Relaxed surfaces of ThRuZnH2 (P63/mmc)

Miller indices refer to the conventional cell with roughly a = 4.4 Å, c = 8.0 Å. A slab's termination, or an adsorbate's site, needn't be the most stable one. Unless it was free, the lattice is the bulk crystal's, which may come from another functional.

A (10-12) slab (16 H, 8 Ru, 8 Th and 8 Zn atoms), relaxed in PBEsol:
40
Lattice="4.3555 0 0 0 10.9241 0 0 0 27.0824" pbc="T T F"
H 2.178 10.209 8.252
H 2.178 3.902 8.67
Zn 0 5.956 8.849
Ru 2.178 0.668 9.267
Th 0 2.834 9.627
Th 2.178 8.319 9.716
Zn 0 10.565 9.697
Ru 2.178 5.181 9.826
H 2.178 2.063 10.258
H 0 7.542 10.465
H 2.178 6.341 11.09
H 0 1.339 11.463
Ru 0 8.826 11.575
Zn 2.178 3.523 11.758
Th 2.178 0.348 12.019
Th 0 5.733 12.144
Ru 0 2.563 12.633
Zn 2.178 8.09 12.74
H 0 10.088 12.778
H 2.178 5.029 13.248
H 0 3.795 13.835
Zn 0 0.734 14.342
H 2.178 9.66 14.304
Ru 2.178 6.261 14.449
Th 2.178 3.091 14.938
Th 0 8.476 15.063
Zn 0 5.301 15.325
Ru 2.178 10.922 15.508
H 2.178 7.485 15.62
H 0 2.482 15.993
H 2.178 1.282 16.617
H 0 6.761 16.824
Ru 0 3.643 17.257
Th 0 0.505 17.366
Zn 2.178 9.183 17.385
Th 2.178 5.99 17.455
Ru 0 8.156 17.815
Zn 2.178 2.868 18.234
H 0 4.922 18.412
H 0 9.539 18.83

A (11-24) slab (28 H, 14 Ru, 14 Th and 14 Zn atoms), relaxed in PBEsol:
70
Lattice="7.544 0 0 0 11.7604 0 0 0 26.9391" pbc="T T F"
H 0.581 1.279 8.059
H 6.963 7.159 8.059
Zn 6.007 2.387 8.942
Zn 1.537 8.268 8.942
H 2.597 5.415 9.234
H 4.947 11.295 9.234
Ru 0.931 2.424 9.292
Ru 6.613 8.304 9.292
Th 0.148 5.276 9.392
Th 7.396 11.156 9.392
Zn 2.593 0.798 10.237
Zn 4.951 6.678 10.237
Ru 5.077 0.666 10.512
H 1.335 3.569 10.503
Ru 2.467 6.546 10.512
H 6.209 9.449 10.503
Th 3.653 3.729 10.711
H 6.099 3.91 10.651
Th 3.891 9.609 10.711
H 1.445 9.79 10.651
H 5.071 1.852 11.774
Ru 6.171 5.103 11.85
H 2.473 7.732 11.774
Ru 1.373 10.983 11.85
Th 7.542 2.153 11.864
Th 0.002 8.033 11.864
H 2.54 2.235 12.23
Zn 1.191 5.088 12.206
H 5.004 8.115 12.23
Zn 6.353 10.968 12.206
H 1.256 0.36 13.17
H 6.288 6.241 13.17
Th 3.772 0.469 13.47
Ru 2.605 3.409 13.47
Zn 5.141 3.409 13.47
Th 3.772 6.349 13.47
Zn 2.403 9.289 13.47
Ru 4.939 9.289 13.47
H 6.288 0.577 13.769
H 1.256 6.457 13.769
Zn 1.191 1.729 14.733
H 2.54 4.583 14.709
Zn 6.353 7.61 14.733
H 5.004 10.463 14.709
Ru 6.171 1.715 15.09
Th 7.542 4.664 15.075
Ru 1.373 7.595 15.09
Th 0.002 10.545 15.075
H 5.071 4.966 15.165
H 2.473 10.846 15.165
Th 3.653 3.089 16.228
Th 3.891 8.969 16.228
H 6.099 2.908 16.288
H 1.445 8.788 16.288
Ru 2.467 0.271 16.428
H 1.335 3.248 16.436
Ru 5.077 6.152 16.428
H 6.209 9.129 16.436
Zn 4.951 0.139 16.702
Zn 2.593 6.019 16.702
Th 0.148 1.542 17.547
Th 7.396 7.422 17.547
Ru 0.931 4.394 17.647
Ru 6.613 10.274 17.647
H 2.597 1.402 17.706
H 4.947 7.283 17.706
Zn 6.007 4.43 17.997
Zn 1.537 10.311 17.997
H 0.581 5.538 18.88
H 6.963 11.419 18.88

A (10-10) slab (12 H, 6 Ru, 6 Th and 6 Zn atoms), relaxed in PBEsol:
30
Lattice="4.3555 0 0 0 7.9009 0 0 0 28.1934" pbc="T T F"
Zn 2.178 5.926 7.836
H 0 4.196 9.151
Ru 0 5.926 9.151
H 0 7.656 9.151
Th 2.178 4.072 10.443
Th 2.178 7.779 10.443
H 0 0.256 11.591
Ru 0 1.975 11.575
H 0 3.695 11.591
Zn 0 5.926 11.623
Zn 2.178 1.975 12.805
Ru 2.178 5.926 12.847
H 2.178 4.213 12.879
H 2.178 7.638 12.879
Th 0 0 14.097
Th 0 3.95 14.097
H 2.178 0.263 15.314
Ru 2.178 1.975 15.346
H 2.178 3.688 15.314
Zn 2.178 5.926 15.389
Zn 0 1.975 16.57
H 0 4.206 16.603
Ru 0 5.926 16.618
H 0 7.645 16.603
Th 2.178 0.121 17.751
Th 2.178 3.829 17.751
H 0 0.245 19.043
Ru 0 1.975 19.042
H 0 3.705 19.043
Zn 2.178 1.975 20.358

A (10-11) slab (32 H, 16 Ru, 16 Th and 16 Zn atoms), relaxed in PBEsol:
80
Lattice="4.3555 0 0 0 17.5103 0 0 0 29.2359" pbc="T T F"
Zn 0 6.415 8.033
Zn 2.178 15.033 8.019
Th 0 17.416 8.195
H 2.178 4.194 8.42
H 0 13.159 8.491
H 2.178 17.034 9.022
Ru 2.178 5.74 9.177
Ru 0 14.719 9.212
H 0 8.761 9.426
Th 0 3.615 9.549
Ru 2.178 1.116 9.619
Th 2.178 12.351 9.803
H 2.178 7.323 9.895
Ru 0 10.331 10.095
H 0 16.167 10.148
H 2.178 2.669 10.367
Zn 2.178 9.328 10.741
H 0 11.94 10.682
Zn 0 0.761 11.001
Th 0 7.063 11.123
Th 2.178 15.918 11.259
Zn 2.178 4.779 11.446
Zn 0 13.695 11.579
H 0 2.605 11.812
H 2.178 11.543 12.049
H 2.178 6.773 12.376
Ru 0 4.171 12.528
H 0 15.591 12.528
Th 0 10.715 12.831
Ru 2.178 13.086 12.754
Th 2.178 1.947 12.945
Ru 2.178 8.336 13.084
Ru 0 17.159 13.235
H 0 5.716 13.258
H 2.178 14.645 13.472
H 2.178 9.878 13.852
H 0 1.192 13.965
Zn 0 7.848 14.258
Zn 2.178 16.583 14.36
Th 2.178 5.49 14.551
Th 0 14.275 14.685
Zn 0 3.182 14.876
Zn 2.178 11.917 14.978
H 2.178 1.063 15.271
H 0 9.887 15.384
H 0 5.12 15.764
Ru 2.178 2.606 16.001
H 2.178 14.049 15.978
Ru 0 11.429 16.152
Th 0 0.308 16.291
Th 2.178 9.05 16.405
Ru 0 6.68 16.482
H 2.178 4.174 16.708
Ru 2.178 15.594 16.708
H 0 12.992 16.86
H 0 8.222 17.187
H 2.178 17.161 17.424
Zn 2.178 6.07 17.657
Zn 0 14.986 17.79
Th 0 3.847 17.977
Th 2.178 12.702 18.113
Zn 2.178 1.493 18.235
Zn 0 10.437 18.495
H 2.178 7.825 18.554
H 0 17.096 18.869
H 2.178 3.598 19.088
Ru 2.178 9.434 19.141
H 0 12.442 19.341
Th 0 7.414 19.433
Ru 0 1.139 19.617
Th 2.178 16.15 19.686
H 2.178 11.004 19.81
Ru 2.178 5.046 20.024
Ru 0 14.025 20.059
H 0 2.731 20.214
H 2.178 6.606 20.745
H 0 15.571 20.816
Th 2.178 2.349 21.041
Zn 0 4.732 21.217
Zn 2.178 13.35 21.203
